Relaxed crystal structures

CaCoGeH (P4/nmm), relaxed in r2SCAN:
{"group": "P4/nmm", "origin": 2, "cell": {"a": 3.876, "c": 7.991}, "sites": [["Ca", "2c", 0.25, 0.25, 0.3484], ["Co", "2a", 0.75, 0.25, 0], ["Ge", "2c", 0.25, 0.25, 0.8455], ["H", "2b", 0.75, 0.25, 0.5]]}
